Relaxed structures: I41/amd YPO4(110) on R-3m CuInO2(01-12)

2 cells of YPO4(110) on 3 of CuInO2(01-12), with [001] along [01-1-1]; the film is strained by +2.0% and +1.2% in the plane and −2.1% along its normal. The learned potential PET-MAD placed the film on the substrate, for up to three pairs of terminations. DFT then relaxed up to 6 Å on each side of the interface, with the rest of the substrate held and the rest of the film rigid, and the same atoms of each slab alone.

The interface (27 Cu, 27 In, 118 O, 16 P and 16 Y atoms), relaxed in r2SCAN+rVV10:
204
Lattice="0 6.0915 0 -9.8979 0 0 0 0 56" pbc="T T F"
O -6.599 0.641 6.618
O -3.299 0.641 6.618
O 0 0.641 6.618
In -8.248 1.771 7.218
In -4.949 1.771 7.218
In -1.65 1.771 7.218
Cu -6.598 5.005 7.214
Cu -3.299 5.005 7.214
Cu 0 5.005 7.214
O -6.598 3.211 7.641
O -3.299 3.211 7.641
O 0.001 3.211 7.641
O -8.248 1.597 9.366
O -4.949 1.597 9.366
O -1.65 1.597 9.366
In -6.599 2.924 9.829
In -3.3 2.924 9.829
In 0 2.924 9.829
Cu -8.246 5.954 9.929
Cu -4.947 5.954 9.929
Cu -1.647 5.954 9.929
O -8.248 4.205 10.424
O -4.949 4.205 10.424
O -1.65 4.205 10.424
O -6.599 2.47 11.977
O -3.299 2.47 11.977
O 0 2.47 11.977
Cu -6.599 0.731 12.549
Cu -3.299 0.731 12.549
Cu 0 0.731 12.549
In -8.248 3.776 12.549
In -4.949 3.776 12.549
In -1.65 3.776 12.549
O -6.599 5.083 13.122
O -3.299 5.083 13.122
O 0 5.083 13.122
O -8.248 3.364 14.691
O -4.949 3.364 14.691
O -1.65 3.364 14.691
Cu -8.248 1.624 15.263
Cu -4.949 1.624 15.263
Cu -1.65 1.624 15.263
In -6.599 4.67 15.263
In -3.299 4.67 15.263
In 0 4.67 15.263
O -8.248 5.976 15.836
O -4.949 5.976 15.836
O -1.65 5.976 15.836
O -6.599 4.257 17.404
O -3.299 4.257 17.404
O 0 4.257 17.404
Cu -6.599 2.518 17.977
Cu -3.299 2.518 17.977
Cu 0 2.518 17.977
In -8.248 5.563 17.977
In -4.949 5.563 17.977
In -1.65 5.563 17.977
O -6.599 0.778 18.55
O -3.299 0.778 18.55
O 0 0.778 18.55
O -8.248 5.151 20.118
O -4.949 5.151 20.118
O -1.65 5.151 20.118
In -6.599 0.365 20.691
In -3.299 0.365 20.691
In 0 0.365 20.691
Cu -8.248 3.411 20.691
Cu -4.949 3.411 20.691
Cu -1.65 3.411 20.691
O -8.248 1.672 21.264
O -4.949 1.672 21.264
O -1.65 1.672 21.264
O -6.599 6.044 22.832
O -3.299 6.044 22.832
O 0 6.044 22.832
In -8.248 1.259 23.405
In -4.949 1.259 23.405
In -1.65 1.259 23.405
Cu -6.599 4.304 23.405
Cu -3.299 4.304 23.405
Cu 0 4.304 23.405
O -6.599 2.565 23.978
O -3.299 2.565 23.978
O 0 2.565 23.978
O -1.635 0.811 25.546
O -8.226 0.867 25.547
O -4.986 0.861 25.542
Cu -8.264 5.204 26.017
Cu -4.917 5.199 26.006
In -9.894 2.127 26.115
In -3.294 2.084 26.107
In -6.613 2.209 26.137
Cu -1.665 5.163 26.11
O -4.885 3.458 26.538
O -8.308 3.478 26.594
O -1.663 3.418 26.666
O -9.798 1.817 28.294
O -3.37 1.755 28.267
O -6.602 2.029 28.408
Cu -6.564 0.26 28.598
In -4.915 3.361 28.669
O -6.581 4.59 28.653
Cu -0.051 0.057 28.815
In -1.642 2.996 28.779
In -8.317 3.442 28.783
Cu -3.326 6.04 28.83
O -0.209 4.457 29.469
O -3.23 4.263 29.608
O -1.376 2.359 30.89
O -7.706 3.271 30.935
O -3.089 0.453 31.045
O -6.098 5.345 31.189
Y -2.169 4.492 31.669
P -2.176 1.403 31.796
P -7.003 4.323 31.845
Y -7.027 1.23 31.927
O -1.239 0.426 32.58
O -8.012 5.259 32.597
O -2.973 2.412 32.668
O -6.222 3.33 32.758
O -8.701 1.859 33.305
O -0.508 3.817 33.291
O -3.723 4.944 33.338
O -5.432 0.799 33.397
P -9.559 2.852 34.142
Y -4.555 2.869 34.225
Y -9.576 5.882 34.171
P -4.557 5.902 34.203
O -3.696 0.775 35.04
O -0.507 1.885 35.003
O -8.693 3.802 35.003
O -5.411 4.946 35.06
O -7.905 0.365 35.71
O -6.2 2.301 35.737
O -2.958 3.407 35.734
O -1.261 5.339 35.719
P -7.057 1.329 36.572
Y -2.108 1.329 36.572
Y -7.057 4.375 36.572
P -2.108 4.375 36.572
O -6.201 0.366 37.418
O -7.912 2.292 37.418
O -1.252 3.412 37.418
O -2.963 5.338 37.418
O -0.489 0.77 38.1
O -3.727 1.889 38.102
O -5.438 3.816 38.1
O -8.676 4.935 38.102
Y -9.531 2.853 38.947
P -4.584 2.853 38.947
P -9.533 5.898 38.947
Y -4.582 5.899 38.947
O -8.681 0.771 39.794
O -5.437 1.888 39.792
O -3.732 3.816 39.794
O -0.488 4.934 39.792
O -2.961 0.364 40.475
O -1.256 2.293 40.475
O -7.909 3.41 40.475
O -6.205 5.339 40.475
Y -7.057 1.329 41.321
P -2.108 1.329 41.321
P -7.057 4.375 41.321
Y -2.108 4.375 41.321
O -1.252 0.366 42.167
O -2.963 2.292 42.168
O -6.201 3.412 42.167
O -7.912 5.338 42.168
O -5.438 0.77 42.849
O -0.489 3.816 42.849
O -8.676 1.889 42.852
O -3.727 4.935 42.852
P -9.533 2.853 43.696
Y -4.582 2.853 43.696
Y -9.531 5.899 43.696
P -4.584 5.898 43.696
O -3.738 0.774 44.55
O -0.482 1.885 44.548
O -8.687 3.82 44.55
O -5.431 4.931 44.548
O -7.901 0.359 45.221
O -6.215 2.298 45.22
O -2.952 3.405 45.221
O -1.266 5.344 45.22
P -7.058 1.33 46.067
Y -2.109 1.329 46.092
Y -7.058 4.375 46.092
P -2.109 4.376 46.067
O -6.185 0.372 46.908
O -7.928 2.288 46.909
O -1.236 3.418 46.908
O -2.979 5.333 46.909
O -0.572 0.72 47.671
O -3.646 1.937 47.672
O -5.521 3.766 47.671
O -8.594 4.983 47.672
Y -9.535 2.852 48.363
Y -4.586 5.897 48.363
P -4.582 2.853 48.568
P -9.531 5.899 48.568
O -8.806 0.895 49.362
O -5.306 1.766 49.365
O -3.857 3.941 49.362
O -0.357 4.812 49.365

The strained slab of I41/amd YPO4(110) alone (64 O, 16 P and 16 Y atoms), relaxed in r2SCAN+rVV10:
96
Lattice="0 6.0915 0 -9.8979 0 0 0 0 32" pbc="T T F"
O -2.825 0.238 6.781
O -1.385 2.415 6.781
O -7.774 3.284 6.781
O -6.333 5.46 6.782
P -2.104 1.326 7.58
P -7.053 4.372 7.58
Y -7.054 1.326 7.758
Y -2.105 4.372 7.758
O -1.163 0.414 8.471
O -3.046 2.239 8.471
O -6.112 3.459 8.471
O -7.995 5.284 8.471
O -5.452 0.762 9.224
O -8.655 1.891 9.225
O -0.503 3.808 9.224
O -3.707 4.937 9.225
Y -4.579 2.849 10.047
Y -9.528 5.895 10.047
P -9.528 2.849 10.068
P -4.579 5.895 10.068
O -3.735 0.773 10.914
O -0.475 1.88 10.914
O -8.684 3.819 10.914
O -5.424 4.925 10.914
O -7.901 0.358 11.585
O -6.207 2.295 11.585
O -2.952 3.404 11.585
O -1.258 5.34 11.585
P -7.053 1.326 12.438
Y -2.105 1.326 12.438
Y -7.053 4.372 12.438
P -2.104 4.372 12.438
O -6.198 0.364 13.284
O -7.908 2.289 13.284
O -1.249 3.409 13.284
O -2.959 5.335 13.284
O -0.485 0.767 13.966
O -3.724 1.887 13.968
O -5.434 3.813 13.966
O -8.672 4.933 13.968
P -4.58 2.85 14.813
Y -9.527 2.85 14.813
P -9.529 5.896 14.813
Y -4.578 5.896 14.813
O -8.677 0.768 15.661
O -5.433 1.886 15.659
O -3.728 3.814 15.661
O -0.484 4.931 15.659
O -2.957 0.362 16.341
O -1.252 2.291 16.341
O -7.906 3.408 16.341
O -6.201 5.336 16.341
Y -7.053 1.326 17.187
P -2.104 1.326 17.188
P -7.053 4.372 17.188
Y -2.105 4.372 17.187
O -1.249 0.364 18.033
O -2.959 2.289 18.034
O -6.198 3.409 18.033
O -7.908 5.335 18.034
O -5.434 0.767 18.715
O -8.672 1.887 18.718
O -0.485 3.813 18.715
O -3.724 4.933 18.718
P -9.529 2.85 19.562
Y -4.578 2.85 19.562
Y -9.527 5.896 19.562
P -4.58 5.896 19.562
O -3.734 0.771 20.416
O -0.478 1.883 20.414
O -8.683 3.817 20.416
O -5.427 4.928 20.414
O -7.898 0.357 21.087
O -6.211 2.296 21.086
O -2.949 3.403 21.087
O -1.262 5.341 21.086
P -7.054 1.327 21.933
P -2.105 4.373 21.933
Y -2.105 1.326 21.958
Y -7.054 4.372 21.958
O -6.182 0.37 22.774
O -7.925 2.285 22.775
O -1.233 3.415 22.774
O -2.976 5.331 22.775
O -0.569 0.718 23.538
O -3.642 1.935 23.538
O -5.518 3.764 23.538
O -8.591 4.98 23.538
Y -9.531 2.849 24.229
Y -4.582 5.895 24.229
P -4.579 2.85 24.434
P -9.528 5.896 24.434
O -8.803 0.892 25.228
O -5.303 1.764 25.231
O -3.854 3.938 25.228
O -0.354 4.809 25.231
